Relaxed structures from a DFT study of interstitial Cl in amorphous In2O3

They can include metastable forms and reference structures, such as a clean host or a free molecule. Learned potentials proposed many of the starting structures, and made any amorphous part.

A periodic cell (ClIn72O108, charge -1), relaxed in r2SCAN:
181
Lattice="13.4364 0 0 0 13.4364 0 0 0 13.4364" pbc="T T T"
O 12.627 11.992 0.091
O 1.968 3.744 0.235
O 11.153 4.044 0.349
In 7.262 9.528 0.408
O 2.732 11.396 0.368
O 12.455 1.712 0.531
O 8.487 2.169 0.541
O 6.411 7.577 0.46
O 0.2 9.328 0.45
In 6.864 3.514 0.602
O 11.009 6.885 0.581
In 2.281 9.21 0.612
O 1.872 7.088 0.786
In 13.325 3.793 1.072
O 8.067 5.306 1.055
O 9.27 12.952 1.088
In 13.184 7.184 1.243
O 10.691 10.453 1.214
O 5.574 10.63 1.268
In 2.634 13.096 1.542
In 3.721 3.851 1.709
In 10.244 5.309 1.715
In 10.076 8.504 1.687
O 6.678 0.471 1.776
O 4.564 5.787 1.873
In 12.73 10.634 1.87
O 8.087 10.371 2.127
O 5.767 3.234 2.295
In 6.561 6.441 2.27
In 8.713 1.187 2.417
O 3.243 1.787 2.359
O 3.106 8.765 2.464
In 12.447 0.971 2.568
O 12.027 8.552 2.552
In 6.695 12.016 2.613
O 12.582 5.569 2.656
O 1.058 0.134 2.801
O 0.08 2.792 2.899
O 2.096 4.65 2.905
In 2.886 6.604 2.905
O 8.662 7.504 2.861
In 9.896 11.641 2.853
O 4.33 12.735 2.879
O 10.615 1.848 3.021
In 4.81 9.653 3.024
O 11.927 12.38 2.961
In 5.202 1.395 3.178
O 0.89 10.883 3.157
O 1.024 7.551 3.396
O 9.871 4.838 3.588
O 5.952 8.039 3.63
O 8.466 12.878 3.717
In 1.812 1.815 3.955
In 7.8 9.198 4.047
O 7.984 2.272 4.088
O 9.785 9.935 4.088
In 0.309 4.533 4.17
O 6.941 5.617 4.186
In 12.565 7.394 4.236
O 6.236 10.782 4.206
In 1.666 9.352 4.255
In 0.263 12.36 4.559
In 10.19 3.106 4.679
O 3.606 10.134 4.74
In 8.946 6.279 4.813
O 5.948 0.246 4.916
O 4.758 2.781 4.879
O 3.632 6.23 4.941
In 4.474 12.075 4.901
O 0.14 0.966 5.083
In 6.768 3.723 5.061
In 7.967 0.572 5.448
O 1.646 3.321 5.429
O 10.822 7.176 5.386
O 12.926 9.314 5.382
In 5.65 6.83 5.492
O 13.434 6.051 5.64
O 12.034 3.764 5.654
In 10.919 9.416 5.713
Cl 11.306 12.198 5.748
O 3.312 0.216 5.835
O 7.921 7.953 5.76
O 8.829 4.376 5.944
In 3.515 4.33 6.018
O 1.394 11.563 6.092
O 9.74 1.579 6.181
O 1.894 8.621 6.219
O 5.615 4.918 6.49
In 4.997 1.336 6.568
In 13.265 2.319 6.628
In 3.758 9.412 6.829
O 6.919 2.372 6.885
O 4.804 11.282 6.875
In 11.655 5.656 7.027
In 1.424 6.757 7.012
O 8.181 12.741 7.051
O 5.041 7.883 7.184
In 0.515 10.059 7.326
O 9.972 10.005 7.38
In 2.912 12.422 7.52
In 10.198 0.038 7.616
In 8.966 3.011 7.573
O 4.056 2.856 7.68
O 2.636 5.278 7.771
In 8.731 8.449 7.813
In 6.536 11.804 7.934
O 12.018 1.225 8.007
O 10.398 6.969 8.089
O 0.914 2.793 8.341
In 5.907 3.894 8.302
O 7.725 6.744 8.34
O 2.544 10.487 8.279
O 5.043 0.067 8.362
O 10.657 4.131 8.36
O 13.291 5.981 8.362
O 12.844 11.522 8.385
O 12.604 8.913 8.49
O 6.953 9.717 8.655
O 1.987 7.886 8.79
O 1.907 0.114 8.974
O 9.426 1.523 9.139
In 2.772 2.092 9.102
O 7.93 4.114 9.067
In 6.069 7.599 9.082
In 11.178 10.364 9.142
In 13.198 13.318 9.217
In 9.312 5.715 9.285
O 10.415 12.315 9.33
O 5.125 5.435 9.506
In 0.728 4.439 9.572
In 3.235 6.34 9.57
In 11.367 2.594 9.78
In 0.097 7.646 9.866
O 7.178 12.343 9.854
O 9.363 9.228 9.971
O 5.866 2.664 10.135
O 4.35 8.145 10.094
In 2.851 9.58 10.18
In 5.685 0.438 10.461
In 9.108 13.299 10.549
O 2.63 3.573 10.636
In 7.665 10.363 10.578
O 12.898 1.357 10.665
O 12.479 4.14 10.709
O 1.433 6.08 10.713
O 3.658 1.07 10.845
In 7.974 2.98 10.812
O 3.76 11.387 10.801
O 6.827 7.281 11.101
O 1.052 9.197 11.069
O 0.449 12.269 11.105
In 2.417 12.858 11.137
O 9.974 3.166 11.347
In 5.024 4.298 11.331
O 9.635 6.175 11.349
O 12.122 7.348 11.361
O 7.632 1.05 11.491
O 11.31 10.325 11.511
In 10.358 8.351 11.586
O 3.941 5.981 11.988
O 6.28 9.894 12.046
O 10.661 0.304 12.102
O 7.037 4.408 12.129
In 11.578 5.411 12.079
In 13.301 10.476 12.089
O 8.572 11.713 12.106
In 5.096 7.774 12.152
In 2.867 2.333 12.402
In 13.073 0.355 12.48
O 3.643 9.163 12.542
O 5.581 12.974 12.478
In 7.933 6.422 12.627
In 1.973 5.687 12.696
In 4.628 11.114 12.76
O 1.863 0.573 12.993
In 10.478 11.803 13.031
In 10.44 2.17 13.124
O 4.677 3.18 13.146
O 8.971 8.458 13.174
O 13.359 5.496 13.285
In 7.491 13.361 13.259

A periodic cell (ClIn72O108, charge -1), relaxed in HSE06:
181
Lattice="13.4364 0 0 0 13.4364 0 0 0 13.4364" pbc="T T T"
O 12.621 12.003 0.078
O 1.944 3.75 0.213
O 11.148 4.05 0.343
In 7.255 9.506 0.419
O 2.772 11.407 0.425
O 12.45 1.718 0.51
O 6.412 7.569 0.47
O 0.221 9.366 0.452
O 8.517 2.193 0.572
In 6.897 3.516 0.618
O 11.005 6.875 0.605
In 2.288 9.221 0.64
O 1.847 7.102 0.787
In 13.322 3.813 1.07
O 8.058 5.32 1.059
O 9.261 12.942 1.083
In 13.18 7.18 1.249
O 10.698 10.45 1.22
O 5.58 10.623 1.284
In 2.65 13.116 1.557
In 3.717 3.848 1.672
In 10.214 5.298 1.697
In 10.091 8.499 1.684
O 6.689 0.448 1.763
O 4.563 5.778 1.874
In 12.732 10.647 1.863
O 8.088 10.36 2.121
O 5.743 3.203 2.244
In 6.543 6.44 2.281
In 8.714 1.173 2.416
O 3.24 1.792 2.366
In 12.431 0.971 2.526
O 12.046 8.544 2.544
O 3.116 8.758 2.479
In 6.704 12.004 2.603
O 12.622 5.575 2.658
O 1.044 0.143 2.779
In 9.895 11.636 2.846
O 0.049 2.799 2.886
O 2.097 4.648 2.87
In 2.892 6.593 2.909
O 8.681 7.514 2.86
O 11.917 12.392 2.947
O 4.338 12.766 2.907
O 10.611 1.825 3.037
In 4.816 9.649 3.035
In 5.206 1.397 3.189
O 0.847 10.872 3.197
O 1.052 7.551 3.441
O 9.892 4.834 3.574
O 5.965 8.042 3.636
O 8.471 12.871 3.706
In 1.774 1.852 3.903
In 7.81 9.188 4.042
O 7.978 2.264 4.082
O 9.776 9.954 4.098
In 0.325 4.547 4.163
O 6.951 5.612 4.186
In 12.583 7.396 4.239
O 6.245 10.78 4.194
In 1.677 9.358 4.268
In 0.253 12.38 4.555
In 10.193 3.103 4.672
O 3.612 10.155 4.742
In 8.96 6.273 4.794
O 5.966 0.258 4.93
O 4.797 2.78 4.89
O 3.68 6.203 4.904
In 4.521 12.079 4.919
O 0.195 0.968 5.1
In 6.788 3.722 5.088
In 7.984 0.561 5.433
O 1.666 3.341 5.385
O 10.828 7.173 5.354
O 12.91 9.281 5.419
In 5.657 6.819 5.498
O 13.425 6.042 5.647
O 12.032 3.754 5.656
In 10.904 9.388 5.7
O 7.947 7.945 5.753
Cl 11.32 12.192 5.756
O 3.361 0.187 5.878
O 8.842 4.368 5.928
In 3.535 4.329 6.002
O 1.355 11.555 6.09
O 9.73 1.583 6.18
O 1.905 8.618 6.225
O 5.63 4.92 6.502
In 5.022 1.333 6.591
In 13.255 2.316 6.62
In 3.768 9.421 6.817
O 6.923 2.399 6.906
O 4.808 11.287 6.896
In 11.66 5.634 7.031
In 1.399 6.76 7.02
O 8.187 12.742 7.037
O 5.063 7.907 7.172
In 0.494 10.045 7.324
O 9.988 9.968 7.379
In 2.85 12.394 7.481
In 10.194 0.043 7.611
In 8.961 3.013 7.569
O 4.059 2.849 7.682
O 2.668 5.319 7.716
In 8.725 8.445 7.811
O 12.022 1.214 7.996
O 10.369 6.928 8.047
In 6.543 11.831 7.95
O 0.904 2.824 8.306
In 5.897 3.899 8.315
O 2.538 10.473 8.264
O 5.141 0.091 8.379
O 10.647 4.12 8.36
O 13.289 5.966 8.372
O 7.713 6.784 8.406
O 12.853 11.514 8.403
O 12.608 8.921 8.526
O 6.952 9.729 8.678
O 1.964 7.873 8.797
O 1.903 0.114 8.945
O 9.435 1.518 9.129
In 2.745 2.096 9.072
O 7.932 4.116 9.068
In 6.053 7.649 9.101
In 11.174 10.371 9.135
In 13.193 13.315 9.21
In 9.305 5.713 9.282
O 10.405 12.316 9.315
O 5.09 5.416 9.522
In 3.216 6.328 9.546
In 0.69 4.419 9.603
In 11.345 2.585 9.775
In 0.095 7.641 9.88
O 7.209 12.349 9.861
O 9.365 9.247 9.981
O 4.318 8.132 10.105
O 5.875 2.69 10.157
In 2.828 9.573 10.161
In 5.703 0.463 10.459
O 2.523 3.532 10.607
In 7.674 10.389 10.586
In 9.123 13.308 10.551
O 12.865 1.34 10.65
O 12.439 4.134 10.714
O 1.435 6.067 10.712
O 3.66 1.078 10.811
In 7.967 2.986 10.813
O 3.708 11.356 10.838
O 6.769 7.242 11.128
O 1.05 9.197 11.074
O 0.466 12.281 11.11
In 2.426 12.877 11.113
O 9.956 3.143 11.341
O 9.62 6.174 11.345
O 12.095 7.34 11.345
In 5.057 4.329 11.357
O 7.644 1.056 11.5
O 11.321 10.322 11.523
In 10.353 8.365 11.58
O 3.926 5.967 12.017
O 10.654 0.306 12.111
In 11.57 5.419 12.08
O 6.306 9.903 12.06
In 13.307 10.488 12.083
O 8.596 11.728 12.1
O 7.049 4.397 12.156
In 5.067 7.755 12.174
In 2.842 2.349 12.363
O 5.597 12.952 12.449
In 13.081 0.36 12.469
In 7.928 6.435 12.629
O 3.666 9.16 12.599
In 1.958 5.7 12.702
In 4.631 11.106 12.768
O 1.872 0.583 12.968
In 10.484 11.807 13.036
In 10.44 2.174 13.111
O 4.634 3.19 13.113
O 8.975 8.45 13.172
In 7.493 13.337 13.245
O 13.346 5.508 13.282
